Relaxed structures from a DFT study of interstitial Zr in ZrSi2 (Cmcm)

They can include metastable forms and reference structures, such as a clean host or a free molecule. Learned potentials proposed many of the starting structures, and made any amorphous part.

A periodic cell (Si64Zr33), relaxed in r2SCAN:
97
Lattice="-7.3756 0 7.3328 -7.3756 0 -7.3328 0 -14.8658 -7.3328" pbc="T T T"
Zr -7.39 -13.274 -13.74
Si -5.561 -14.1 -11.906
Si -9.254 -14.049 -11.948
Si -7.377 -11.144 -11.914
Zr -7.406 -13.282 -10.086
Zr -3.697 -13.289 -10.085
Zr -11.081 -13.245 -10.081
Si -5.54 -11.158 -10.09
Si -9.222 -11.141 -10.08
Si -7.351 -8.203 -10.081
Si -5.565 -14.075 -8.272
Si -1.839 -14.088 -8.258
Si -3.693 -11.153 -8.259
Si -7.385 -11.138 -8.256
Zr -9.208 -9.005 -8.253
Zr -5.519 -9.021 -8.256
Si -7.311 -6.646 -8.28
Si -9.251 -14.069 -8.224
Si -12.925 -14.013 -8.199
Si -11.063 -11.133 -8.236
Si -7.243 -3.728 -6.551
Zr -9.202 -5.931 -6.522
Zr -11.075 -13.274 -6.386
Zr -7.395 -13.265 -6.431
Zr -3.707 -13.268 -6.444
Si -12.912 -11.143 -6.415
Si -9.228 -11.136 -6.418
Si -5.539 -11.144 -6.425
Si -1.851 -11.147 -6.414
Si -3.678 -8.309 -6.386
Si -11.055 -8.223 -6.42
Si -7.351 -8.19 -6.429
Zr -5.468 -5.891 -6.415
Si -9.013 -3.836 -4.998
Si -9.215 -14.063 -4.568
Si -5.567 -13.981 -4.623
Si -11.065 -11.145 -4.579
Si -7.384 -11.136 -4.588
Si -3.694 -11.136 -4.593
Zr -12.901 -9.011 -4.59
Zr -9.204 -9.012 -4.603
Zr -5.538 -9.012 -4.585
Zr -1.829 -9.017 -4.572
Si -11.011 -6.656 -4.594
Si -7.378 -6.651 -4.601
Si -3.69 -6.722 -4.572
Si -5.56 -3.721 -4.559
Zr -7.424 -1.595 -4.571
Si -9.226 -11.147 -2.76
Si -11.053 -8.269 -2.789
Si -7.382 -8.195 -2.752
Zr -12.861 -5.864 -2.791
Zr -5.525 -5.889 -2.754
Zr -1.845 -5.899 -2.757
Zr -10.003 -3.185 -2.845
Si -9.292 -0.648 -2.759
Zr -7.389 -13.255 -2.744
Si -5.55 -11.13 -2.748
Si -3.685 -8.253 -2.75
Zr -9.178 -5.986 -2.691
Si -7.322 -3.777 -2.734
Si -3.697 -3.734 -2.744
Si -5.574 -0.771 -2.744
Si -12.716 -2.934 -2.432
Si -11.443 -4.471 -1.001
Si -7.375 -11.14 -0.908
Zr -9.205 -9.034 -0.913
Zr -5.531 -9.012 -0.915
Si -11.034 -6.865 -0.905
Si -7.353 -6.684 -0.89
Si -3.696 -6.709 -0.94
Si -5.547 -3.725 -0.93
Si -1.826 -3.715 -0.949
Zr -7.424 -1.589 -0.919
Zr -3.705 -1.573 -0.928
Zr -11.092 -1.459 -0.785
Si -9.085 -3.777 -0.581
Si -7.365 -8.229 0.925
Zr -5.503 -5.888 0.907
Si -3.68 -3.719 0.87
Si -12.957 -0.764 0.94
Si -1.845 -0.752 0.896
Si -5.593 -0.706 0.879
Zr -9.205 -5.914 0.982
Si -7.299 -3.733 1.005
Si -9.202 -0.741 0.962
Si -11.037 -3.684 1.148
Si -5.396 -3.733 2.634
Zr -3.799 -1.414 2.633
Si -7.344 -6.686 2.755
Si -9.185 -3.72 2.784
Zr -7.351 -1.568 2.775
Zr -11.077 -1.545 2.791
Si -7.519 -3.771 4.598
Si -9.222 -0.746 4.585
Si -5.539 -0.53 4.583
Zr -7.364 -1.546 6.363

A periodic cell (Si64Zr33), relaxed in r2SCAN:
97
Lattice="-7.3756 0 7.3328 -7.3756 0 -7.3328 0 -14.8658 -7.3328" pbc="T T T"
Zr -7.485 -13.412 -13.835
Si -5.508 -14.184 -12.023
Si -9.236 -14.119 -11.925
Si -7.701 -11.026 -11.832
Zr -7.342 -13.268 -10.144
Zr -3.673 -13.268 -10.144
Si -7.387 -8.174 -10.067
Zr -11.066 -13.291 -10.033
Si -9.248 -11.131 -10.04
Si -5.508 -11.095 -10.046
Si -9.124 -14.147 -8.294
Si -5.508 -14.093 -8.287
Si -1.891 -14.147 -8.294
Si -7.314 -11.135 -8.274
Si -3.701 -11.135 -8.274
Zr -5.508 -8.965 -8.25
Si -7.354 -6.622 -8.253
Si -12.883 -14.4 -8.247
Zr -9.171 -8.962 -8.221
Si -10.806 -11.083 -8.119
Zr -10.906 -13.412 -6.502
Zr -7.315 -13.298 -6.428
Zr -3.7 -13.298 -6.428
Si -9.085 -11.146 -6.398
Si -5.507 -11.134 -6.433
Si -1.93 -11.147 -6.398
Si -11.055 -8.275 -6.375
Si -7.328 -8.143 -6.418
Si -3.687 -8.143 -6.418
Zr -9.188 -5.853 -6.413
Zr -5.508 -5.842 -6.418
Si -7.361 -3.737 -6.422
Zr -12.883 -11.621 -5.442
Si -9.155 -14.12 -4.592
Si -5.508 -14.136 -4.57
Si -7.313 -11.147 -4.57
Si -3.702 -11.147 -4.57
Zr -5.508 -8.966 -4.59
Zr -9.099 -8.943 -4.555
Zr -1.916 -8.943 -4.555
Si -11.021 -6.657 -4.589
Si -7.333 -6.629 -4.568
Si -3.682 -6.63 -4.568
Si -9.202 -3.73 -4.587
Si -5.508 -3.723 -4.587
Zr -7.366 -1.594 -4.598
Si -10.69 -11.026 -4.499
Zr -12.883 -8.857 -4.475
Si -5.508 -11.095 -2.911
Zr -12.883 -5.867 -2.767
Si -11.031 -3.742 -2.764
Si -7.346 -3.727 -2.757
Si -3.669 -3.727 -2.757
Si -9.189 -0.791 -2.777
Si -5.508 -0.753 -2.786
Zr -7.325 -13.291 -2.7
Si -9.143 -11.131 -2.707
Si -11.004 -8.174 -2.734
Si -7.318 -8.172 -2.716
Si -3.697 -8.172 -2.716
Zr -9.176 -5.865 -2.745
Zr -5.508 -5.861 -2.728
Zr -1.839 -5.865 -2.745
Zr -5.508 -9.082 -0.889
Zr -9.219 -8.962 -0.888
Si -7.342 -6.69 -0.874
Si -3.673 -6.69 -0.874
Si -11.037 -6.622 -0.92
Si -12.883 -3.739 -0.937
Si -9.175 -3.73 -0.925
Si -5.508 -3.728 -0.914
Si -1.84 -3.73 -0.925
Zr -11.008 -1.63 -0.945
Zr -7.337 -1.586 -0.938
Zr -3.679 -1.586 -0.938
Si -7.584 -11.083 -0.786
Si -5.507 -12.072 -0.724
Zr -9.203 -5.853 0.92
Zr -5.508 -5.867 0.922
Si -11.029 -3.737 0.911
Si -7.347 -3.728 0.906
Si -3.668 -3.728 0.906
Si -12.883 -0.964 0.913
Si -9.167 -0.793 0.893
Si -5.508 -0.775 0.896
Si -1.848 -0.793 0.893
Si -7.335 -8.274 0.958
Si -7.37 -6.657 2.744
Si -9.189 -3.73 2.746
Si -5.508 -3.727 2.743
Zr -11.024 -1.594 2.735
Zr -7.35 -1.599 2.732
Zr -3.665 -1.599 2.732
Si -5.508 -0.899 4.539
Si -7.36 -3.742 4.568
Si -9.202 -0.792 4.556
Zr -7.383 -1.63 6.388

A periodic cell (Si64Zr33), relaxed in r2SCAN:
97
Lattice="-7.3756 0 7.3328 -7.3756 0 -7.3328 0 -14.8658 -7.3328" pbc="T T T"
Zr -7.356 -13.347 -13.766
Si -9.271 -14.164 -11.98
Si -7.253 -11.308 -12.013
Si -5.515 -14.02 -11.865
Zr -7.55 -13.394 -10.132
Zr -11.094 -13.323 -10.109
Si -9.444 -11.215 -10.098
Si -7.381 -7.84 -10.061
Si -7.322 -10.098 -10.044
Zr -5.44 -11.7 -9.34
Si -5.506 -14.195 -8.36
Si -1.777 -14.163 -8.257
Si -12.888 -14.126 -8.259
Si -9.252 -14.155 -8.247
Si -11.083 -11.154 -8.236
Zr -9.23 -8.979 -8.248
Zr -5.571 -8.85 -8.201
Si -7.37 -6.496 -8.182
Si -3.383 -10.991 -8.142
Si -7.584 -11.112 -7.976
Zr -7.337 -13.307 -6.479
Zr -3.68 -13.26 -6.493
Zr -11.047 -13.314 -6.408
Si -12.867 -11.165 -6.41
Si -5.514 -11.107 -6.436
Si -1.764 -11.147 -6.374
Si -11.066 -8.208 -6.39
Si -3.636 -8.216 -6.419
Si -7.395 -8.147 -6.404
Zr -5.493 -5.851 -6.407
Zr -9.229 -5.84 -6.399
Si -7.354 -3.719 -6.42
Si -9.321 -11.153 -6.312
Si -9.122 -14.174 -4.648
Si -5.51 -14.102 -4.631
Si -7.345 -11.14 -4.606
Si -3.691 -11.136 -4.619
Zr -9.197 -9.002 -4.564
Zr -5.512 -8.986 -4.602
Si -11.049 -6.698 -4.559
Si -3.646 -6.664 -4.595
Si -7.36 -6.625 -4.58
Si -9.207 -3.711 -4.589
Si -5.507 -3.714 -4.6
Zr -7.369 -1.585 -4.61
Zr -12.92 -9.023 -4.521
Zr -1.787 -9.012 -4.543
Si -11.12 -11.198 -4.443
Zr -10.842 -13.471 -2.824
Zr -7.331 -13.295 -2.778
Si -9.157 -11.155 -2.771
Si -5.522 -11.145 -2.773
Si -7.329 -8.166 -2.76
Si -3.678 -8.18 -2.758
Zr -9.193 -5.854 -2.751
Zr -5.499 -5.848 -2.764
Zr -1.841 -5.808 -2.756
Si -11.034 -3.714 -2.763
Si -7.356 -3.727 -2.77
Si -3.673 -3.713 -2.771
Si -5.506 -0.861 -2.82
Si -9.231 -0.798 -2.777
Si -11.039 -8.252 -2.713
Zr -12.872 -5.824 -2.748
Zr -7.351 -1.588 -0.956
Zr -3.664 -1.584 -0.954
Si -7.318 -11.155 -0.908
Zr -5.509 -9.004 -0.907
Zr -9.105 -8.95 -0.887
Si -11.033 -6.665 -0.913
Si -3.668 -6.668 -0.911
Si -7.331 -6.636 -0.92
Si -12.882 -3.707 -0.915
Si -9.204 -3.714 -0.933
Si -5.505 -3.716 -0.94
Si -1.817 -3.702 -0.916
Zr -11.06 -1.587 -0.926
Zr -9.198 -5.844 0.895
Zr -5.488 -5.846 0.908
Si -11.037 -3.716 0.907
Si -7.346 -3.719 0.891
Si -3.667 -3.71 0.896
Si -12.882 -0.756 0.93
Si -9.183 -0.833 0.882
Si -5.5 -0.766 0.869
Si -1.835 -0.83 0.888
Si -7.317 -8.146 0.951
Si -7.35 -6.505 2.707
Si -9.193 -3.7 2.722
Si -5.503 -3.713 2.735
Zr -11.023 -1.588 2.716
Zr -7.328 -1.588 2.713
Zr -3.683 -1.583 2.724
Si -9.149 -0.817 4.549
Si -7.343 -3.699 4.569
Si -5.513 -0.768 4.555
Zr -7.331 -1.59 6.411

A periodic cell (Si64Zr33), relaxed in r2SCAN:
97
Lattice="-7.3756 0 7.3328 -7.3756 0 -7.3328 0 -14.8658 -7.3328" pbc="T T T"
Zr -7.396 -13.279 -13.73
Si -9.266 -14.066 -11.915
Si -5.578 -14.067 -11.872
Si -7.399 -11.148 -11.892
Zr -11.09 -13.261 -10.06
Zr -7.421 -13.283 -10.062
Zr -3.712 -13.29 -10.059
Si -5.548 -11.167 -10.052
Si -9.235 -11.145 -10.065
Si -7.353 -8.197 -10.057
Si -5.578 -14.067 -8.25
Si -12.938 -14.101 -8.244
Si -9.255 -14.047 -8.207
Si -1.851 -14.042 -8.246
Si -7.384 -11.15 -8.229
Si -3.698 -11.151 -8.229
Si -11.076 -11.147 -8.225
Zr -9.204 -9.017 -8.245
Zr -5.539 -9.02 -8.213
Si -7.337 -6.652 -8.245
Si -11.061 -8.361 -6.45
Si -7.278 -3.711 -6.507
Zr -11.099 -13.279 -6.377
Zr -7.385 -13.28 -6.39
Zr -3.719 -13.283 -6.416
Si -12.926 -11.161 -6.398
Si -9.23 -11.162 -6.405
Si -5.544 -11.149 -6.392
Si -1.859 -11.148 -6.388
Si -7.371 -8.204 -6.413
Si -3.687 -8.206 -6.392
Zr -9.221 -5.89 -6.434
Zr -5.511 -5.862 -6.396
Si -8.913 -3.785 -4.744
Si -11.074 -11.168 -4.557
Si -7.367 -11.153 -4.564
Si -3.7 -11.142 -4.569
Zr -12.913 -9.051 -4.559
Zr -9.202 -9.06 -4.567
Zr -5.534 -9.011 -4.565
Zr -1.843 -9.006 -4.557
Si -11.045 -7.01 -4.574
Si -7.35 -6.689 -4.584
Si -11.023 -4.745 -4.56
Si -5.543 -14.125 -4.546
Si -9.232 -14.041 -4.548
Si -3.7 -6.687 -4.542
Si -5.537 -3.721 -4.548
Zr -7.437 -1.568 -4.537
Zr -9.184 -6.009 -2.765
Zr -12.841 -5.836 -2.756
Zr -7.382 -13.279 -2.731
Si -9.221 -11.166 -2.718
Si -5.552 -11.142 -2.734
Si -11.056 -8.321 -2.666
Si -7.382 -8.203 -2.725
Si -3.692 -8.235 -2.732
Zr -5.537 -5.876 -2.72
Zr -1.843 -5.869 -2.719
Si -7.41 -3.763 -2.721
Si -3.701 -3.726 -2.738
Zr -10.393 -3.169 -2.659
Si -5.591 -0.762 -2.731
Si -9.345 -0.678 -2.725
Si -12.773 -3.662 -0.967
Zr -3.709 -1.526 -0.952
Si -7.385 -11.152 -0.895
Zr -9.203 -9.026 -0.871
Zr -5.548 -9.022 -0.904
Si -7.371 -6.664 -0.873
Si -3.696 -6.713 -0.897
Si -11.031 -6.645 -0.893
Si -5.561 -3.724 -0.922
Si -1.828 -3.708 -0.931
Zr -7.453 -1.606 -0.917
Zr -11.127 -1.398 -0.667
Si -9.102 -3.876 -0.644
Si -3.705 -3.654 0.669
Si -7.356 -8.202 0.947
Si -5.607 -0.718 0.877
Si -1.824 -0.715 0.885
Zr -9.197 -5.912 1.02
Zr -5.493 -5.857 0.959
Si -11.08 -3.72 0.982
Si -7.342 -3.722 0.986
Si -12.989 -0.71 0.997
Si -9.203 -0.706 0.984
Zr -3.735 -1.493 2.543
Si -7.34 -6.676 2.796
Si -9.215 -3.707 2.806
Zr -11.087 -1.562 2.792
Zr -7.395 -1.532 2.781
Si -5.644 -3.578 2.869
Si -7.378 -3.711 4.623
Si -5.443 -0.86 4.604
Si -9.22 -0.726 4.598
Zr -7.374 -1.554 6.419

A periodic cell (Si64Zr33), relaxed in r2SCAN:
97
Lattice="-7.3756 0 7.3328 -7.3756 0 -7.3328 0 -14.8658 -7.3328" pbc="T T T"
Zr -7.464 -13.408 -13.777
Si -5.501 -14.209 -12.006
Si -9.243 -14.132 -11.919
Si -7.701 -11.111 -11.797
Zr -11.056 -13.303 -10.057
Zr -7.345 -13.285 -10.14
Zr -3.683 -13.283 -10.132
Si -7.395 -8.16 -10.065
Si -9.284 -11.136 -10.011
Si -5.518 -11.088 -10.031
Si -12.883 -14.327 -8.255
Si -9.132 -14.147 -8.299
Si -5.518 -14.105 -8.286
Si -1.854 -14.088 -8.292
Si -7.33 -11.141 -8.28
Si -3.69 -11.145 -8.286
Zr -5.515 -8.974 -8.252
Zr -9.187 -8.981 -8.225
Si -7.36 -6.624 -8.247
Si -10.928 -11.133 -8.127
Zr -10.93 -13.445 -6.528
Zr -7.328 -13.299 -6.439
Zr -3.712 -13.325 -6.436
Si -9.128 -11.158 -6.433
Si -2.05 -11.199 -6.402
Si -5.51 -11.142 -6.433
Si -11.043 -8.24 -6.372
Si -7.331 -8.153 -6.42
Si -3.681 -8.16 -6.417
Zr -9.194 -5.854 -6.411
Zr -5.505 -5.847 -6.423
Si -7.361 -3.732 -6.425
Zr -12.771 -11.644 -5.359
Si -9.17 -14.12 -4.602
Si -5.509 -14.147 -4.585
Si -7.311 -11.153 -4.569
Si -3.696 -11.147 -4.557
Zr -5.505 -8.973 -4.583
Zr -1.881 -8.957 -4.569
Zr -9.098 -8.95 -4.564
Si -11.041 -6.667 -4.579
Si -7.336 -6.648 -4.568
Si -3.671 -6.636 -4.579
Si -9.203 -3.724 -4.59
Si -5.505 -3.721 -4.594
Zr -7.363 -1.592 -4.604
Zr -12.973 -8.871 -4.534
Si -10.565 -11.105 -4.415
Si -5.514 -11.107 -2.894
Si -11.024 -8.222 -2.758
Zr -12.883 -5.86 -2.751
Zr -9.194 -5.863 -2.76
Si -11.032 -3.735 -2.766
Si -7.351 -3.724 -2.764
Si -3.668 -3.714 -2.758
Si -9.19 -0.804 -2.776
Si -5.507 -0.777 -2.781
Zr -7.297 -13.336 -2.743
Si -7.321 -8.194 -2.705
Si -3.676 -8.173 -2.732
Zr -5.497 -5.849 -2.748
Zr -1.846 -5.845 -2.734
Si -9.052 -11.154 -2.616
Zr -9.195 -8.985 -0.864
Zr -5.48 -9.002 -0.876
Si -11.027 -6.665 -0.927
Si -3.674 -6.685 -0.883
Si -7.348 -6.585 -0.934
Si -12.884 -3.731 -0.933
Si -9.185 -3.721 -0.938
Si -5.504 -3.716 -0.923
Si -1.839 -3.719 -0.919
Zr -11.013 -1.624 -0.947
Zr -7.343 -1.586 -0.944
Zr -3.674 -1.577 -0.934
Si -5.844 -11.924 -0.73
Si -7.277 -10.385 0.552
Si -7.377 -7.994 0.936
Zr -9.208 -5.827 0.911
Zr -5.51 -5.836 0.916
Si -11.041 -3.727 0.91
Si -7.349 -3.711 0.905
Si -3.665 -3.721 0.903
Si -12.883 -0.933 0.897
Si -9.168 -0.797 0.891
Si -5.514 -0.788 0.894
Si -1.844 -0.781 0.885
Si -9.191 -3.714 2.748
Si -5.511 -3.717 2.746
Zr -11.028 -1.587 2.732
Zr -7.349 -1.589 2.741
Zr -3.666 -1.596 2.729
Si -7.377 -6.559 2.788
Si -5.501 -0.878 4.548
Si -7.36 -3.728 4.573
Si -9.202 -0.767 4.565
Zr -7.373 -1.609 6.39

A periodic cell (Si64Zr33), relaxed in r2SCAN:
97
Lattice="-7.3756 0 7.3328 -7.3756 0 -7.3328 0 -14.8658 -7.3328" pbc="T T T"
Zr -7.324 -13.274 -13.763
Si -5.456 -14.222 -11.952
Si -9.174 -14.098 -11.936
Si -7.426 -11.091 -11.926
Zr -11.043 -13.296 -10.12
Zr -7.323 -13.28 -10.111
Si -9.201 -11.144 -10.122
Si -7.396 -8.185 -10.081
Zr -3.657 -13.409 -9.977
Si -5.666 -11.091 -9.775
Si -9.154 -14.164 -8.313
Si -12.903 -14.118 -8.296
Si -1.791 -14.104 -8.252
Si -11.068 -11.15 -8.321
Zr -9.245 -8.981 -8.284
Si -7.383 -6.64 -8.266
Si -5.546 -14.129 -8.23
Si -7.449 -11.137 -8.187
Zr -5.543 -8.955 -8.21
Si -3.711 -11.185 -8.044
Si -13.112 -11.032 -6.856
Zr -10.949 -13.456 -6.559
Si -9.351 -11.136 -6.557
Si -11.113 -8.213 -6.453
Zr -7.397 -13.301 -6.417
Zr -3.671 -13.324 -6.402
Si -5.563 -11.148 -6.408
Si -1.813 -11.147 -6.419
Si -7.404 -8.184 -6.436
Si -3.682 -8.147 -6.431
Zr -9.222 -5.858 -6.449
Zr -5.543 -5.852 -6.431
Si -7.371 -3.725 -6.44
Zr -12.119 -11.685 -4.705
Si -9.209 -14.339 -4.609
Si -5.526 -14.123 -4.607
Si -7.228 -11.098 -4.594
Si -3.676 -11.135 -4.603
Zr -9.263 -9.005 -4.65
Zr -5.527 -8.97 -4.616
Zr -1.847 -8.98 -4.613
Si -7.397 -6.666 -4.607
Si -11.071 -6.599 -4.648
Si -3.687 -6.616 -4.609
Si -9.208 -3.711 -4.617
Si -5.526 -3.728 -4.607
Zr -7.342 -1.587 -4.613
Zr -12.945 -8.883 -4.549
Si -9.407 -11.934 -4.29
Si -10.681 -10.397 -2.86
Zr -7.383 -13.323 -2.829
Si -5.546 -11.154 -2.808
Si -7.437 -8.223 -2.806
Si -3.676 -8.161 -2.798
Si -11.089 -8.004 -2.764
Zr -5.54 -5.864 -2.779
Zr -1.841 -5.857 -2.774
Zr -12.918 -5.835 -2.771
Zr -9.229 -5.848 -2.782
Si -11.055 -3.716 -2.786
Si -7.363 -3.731 -2.783
Si -3.685 -3.736 -2.763
Si -9.183 -0.794 -2.799
Si -5.496 -0.8 -2.751
Si -7.505 -11.14 -1.077
Zr -5.546 -8.938 -1.048
Si -7.397 -6.679 -0.955
Si -9.209 -3.725 -0.951
Zr -11.041 -1.601 -0.971
Zr -7.353 -1.604 -0.958
Zr -9.28 -8.978 -0.94
Si -11.07 -6.561 -0.912
Si -3.693 -6.646 -0.946
Si -12.897 -3.721 -0.94
Si -5.52 -3.733 -0.945
Si -1.835 -3.726 -0.941
Zr -3.673 -1.595 -0.912
Si -7.37 -8.218 0.873
Zr -9.21 -5.857 0.889
Zr -5.544 -5.857 0.871
Si -11.054 -3.733 0.88
Si -7.364 -3.733 0.886
Si -3.683 -3.724 0.895
Si -9.18 -0.888 0.85
Si -12.87 -0.821 0.857
Si -5.533 -0.806 0.905
Si -1.812 -0.769 0.9
Si -7.366 -6.674 2.722
Si -9.198 -3.739 2.725
Si -5.522 -3.722 2.713
Zr -11.043 -1.624 2.725
Zr -7.358 -1.614 2.729
Zr -3.675 -1.58 2.721
Si -5.534 -0.781 4.549
Si -7.373 -3.728 4.566
Si -9.199 -0.855 4.606
Zr -7.358 -1.595 6.399

A periodic cell (Si64Zr33), relaxed in r2SCAN:
97
Lattice="-7.3756 0 7.3328 -7.3756 0 -7.3328 0 -14.8658 -7.3328" pbc="T T T"
Zr -7.359 -13.294 -13.749
Si -5.512 -14.112 -11.917
Si -9.215 -14.049 -11.917
Si -7.346 -11.167 -11.917
Zr -11.05 -13.284 -10.075
Zr -7.359 -13.294 -10.084
Zr -3.674 -13.296 -10.086
Si -9.2 -11.173 -10.073
Si -5.519 -11.165 -10.091
Si -7.36 -8.21 -10.087
Si -5.522 -14.075 -8.258
Si -1.827 -14.075 -8.258
Si -7.362 -11.168 -8.25
Si -3.674 -11.162 -8.259
Zr -5.531 -9.039 -8.266
Si -7.362 -6.682 -8.25
Si -12.898 -14.075 -8.242
Si -9.202 -14.075 -8.242
Si -11.05 -11.162 -8.242
Zr -9.193 -9.039 -8.234
Si -3.674 -8.359 -6.472
Zr -5.563 -5.883 -6.47
Zr -11.05 -13.295 -6.414
Zr -7.365 -13.294 -6.417
Zr -3.674 -13.284 -6.426
Si -12.894 -11.165 -6.41
Si -9.205 -11.165 -6.41
Si -5.524 -11.173 -6.427
Si -1.825 -11.173 -6.427
Si -11.05 -8.23 -6.412
Si -7.364 -8.21 -6.413
Zr -9.218 -5.876 -6.412
Si -7.421 -3.707 -6.448
Si -9.213 -14.112 -4.584
Si -5.509 -14.049 -4.584
Si -11.05 -11.16 -4.584
Si -7.378 -11.167 -4.584
Si -3.674 -11.169 -4.584
Zr -5.542 -9.066 -4.584
Zr -1.807 -9.066 -4.584
Zr -12.894 -9.024 -4.584
Zr -9.206 -9.024 -4.584
Si -3.674 -7.019 -4.584
Si -11.05 -6.692 -4.584
Si -7.361 -6.684 -4.584
Zr -3.674 -4.56 -4.584
Si -9.251 -3.704 -4.584
Si -5.928 -3.646 -4.584
Zr -7.424 -1.505 -4.584
Zr -7.365 -13.294 -2.751
Si -9.205 -11.165 -2.758
Si -11.05 -8.23 -2.756
Si -7.364 -8.21 -2.755
Zr -12.882 -5.876 -2.756
Zr -9.218 -5.876 -2.756
Si -11.05 -3.706 -2.79
Si -5.51 -0.775 -2.75
Si -9.205 -0.717 -2.758
Si -5.524 -11.173 -2.74
Si -3.674 -8.359 -2.696
Zr -5.563 -5.883 -2.697
Zr -1.785 -5.882 -2.697
Si -7.421 -3.707 -2.719
Si -3.674 -3.604 -2.358
Si -12.919 -3.699 -0.972
Si -9.181 -3.699 -0.972
Zr -11.05 -1.494 -0.996
Si -7.362 -11.168 -0.917
Zr -9.193 -9.039 -0.933
Zr -5.531 -9.039 -0.901
Si -11.05 -6.714 -0.913
Si -7.362 -6.682 -0.917
Si -3.674 -6.714 -0.922
Si -5.543 -3.699 -0.863
Si -1.805 -3.699 -0.863
Zr -7.362 -1.541 -0.917
Zr -3.674 -1.494 -0.839
Si -11.05 -3.604 0.523
Si -7.36 -8.21 0.92
Zr -9.161 -5.882 0.862
Zr -5.506 -5.876 0.921
Si -7.303 -3.707 0.885
Si -12.885 -0.775 0.915
Si -9.215 -0.775 0.915
Si -5.519 -0.717 0.923
Si -1.829 -0.717 0.923
Si -3.674 -3.706 0.956
Si -7.363 -6.684 2.749
Si -5.473 -3.704 2.749
Si -8.796 -3.646 2.749
Zr -11.05 -1.617 2.749
Zr -7.301 -1.505 2.749
Zr -3.674 -1.536 2.749
Si -7.303 -3.707 4.613
Si -9.215 -0.775 4.583
Si -5.519 -0.717 4.575
Zr -7.362 -1.541 6.415

A periodic cell (Si64Zr33), relaxed in r2SCAN:
97
Lattice="-7.3756 0 7.3328 -7.3756 0 -7.3328 0 -14.8658 -7.3328" pbc="T T T"
Zr -7.441 -13.331 -13.815
Si -5.618 -14.189 -12.016
Si -9.204 -14.184 -11.904
Si -7.282 -11.188 -11.845
Zr -3.755 -13.501 -10.352
Zr -11.089 -13.373 -10.068
Zr -7.378 -13.344 -10.105
Si -9.207 -11.191 -10.088
Si -5.401 -11.237 -10.053
Si -7.341 -8.247 -10.107
Zr -3.021 -11.73 -8.36
Si -9.225 -14.173 -8.285
Si -1.973 -14.221 -8.295
Si -12.971 -14.137 -8.288
Si -5.448 -14.039 -8.291
Si -11.081 -11.173 -8.282
Si -7.382 -11.188 -8.31
Zr -5.469 -9.063 -8.264
Zr -9.223 -9.03 -8.301
Si -7.357 -6.702 -8.295
Si -5.647 -11.321 -6.555
Zr -7.399 -13.367 -6.468
Zr -11.091 -13.336 -6.479
Si -12.916 -11.178 -6.472
Si -9.219 -11.192 -6.493
Si -3.651 -10.153 -6.46
Si -11.08 -8.212 -6.477
Si -7.344 -8.223 -6.483
Zr -9.222 -5.893 -6.462
Zr -5.541 -5.848 -6.46
Si -7.403 -3.751 -6.46
Si -3.673 -7.888 -6.446
Si -1.542 -11.114 -6.275
Zr -3.739 -13.406 -6.23
Si -9.207 -14.193 -4.671
Si -11.084 -11.179 -4.668
Si -7.346 -11.177 -4.672
Zr -9.201 -8.986 -4.707
Si -5.611 -14.181 -4.563
Zr -12.89 -9.037 -4.624
Zr -5.497 -9.042 -4.646
Zr -1.85 -9.009 -4.585
Si -11.067 -6.693 -4.627
Si -7.36 -6.697 -4.634
Si -3.69 -6.538 -4.569
Si -9.239 -3.751 -4.631
Si -5.554 -3.738 -4.621
Zr -7.401 -1.62 -4.622
Si -3.709 -11.245 -4.355
Si -9.106 -11.023 -3.043
Zr -7.457 -13.293 -2.77
Si -5.566 -11.175 -2.764
Si -11.035 -8.254 -2.794
Si -7.375 -8.235 -2.813
Si -3.7 -8.186 -2.789
Zr -12.919 -5.879 -2.807
Zr -9.207 -5.873 -2.816
Zr -5.552 -5.877 -2.782
Zr -1.833 -5.881 -2.774
Si -3.705 -3.752 -2.794
Si -11.078 -3.748 -2.79
Si -7.389 -3.747 -2.791
Si -9.231 -0.857 -2.773
Si -5.567 -0.798 -2.775
Si -7.414 -11.136 -0.965
Zr -5.541 -9.023 -0.967
Si -7.386 -6.696 -0.962
Si -3.696 -6.664 -0.955
Si -11.06 -6.577 -1.02
Si -5.556 -3.757 -0.952
Si -1.863 -3.754 -0.954
Si -12.928 -3.732 -0.968
Si -9.225 -3.733 -0.969
Zr -11.092 -1.609 -0.961
Zr -7.386 -1.62 -0.955
Zr -3.719 -1.638 -0.959
Zr -9.188 -8.89 -0.922
Si -7.354 -8.21 0.898
Zr -5.538 -5.887 0.878
Zr -9.206 -5.839 0.881
Si -3.704 -3.757 0.883
Si -11.078 -3.73 0.87
Si -7.371 -3.746 0.878
Si -9.236 -0.858 0.861
Si -12.958 -0.832 0.853
Si -5.547 -0.774 0.86
Si -1.894 -0.834 0.896
Si -7.375 -6.695 2.726
Si -9.235 -3.737 2.718
Si -5.549 -3.749 2.705
Zr -11.103 -1.62 2.691
Zr -7.389 -1.619 2.704
Zr -3.723 -1.616 2.729
Si -7.388 -3.749 4.542
Si -9.259 -0.852 4.521
Si -5.582 -0.832 4.564
Zr -7.425 -1.616 6.375
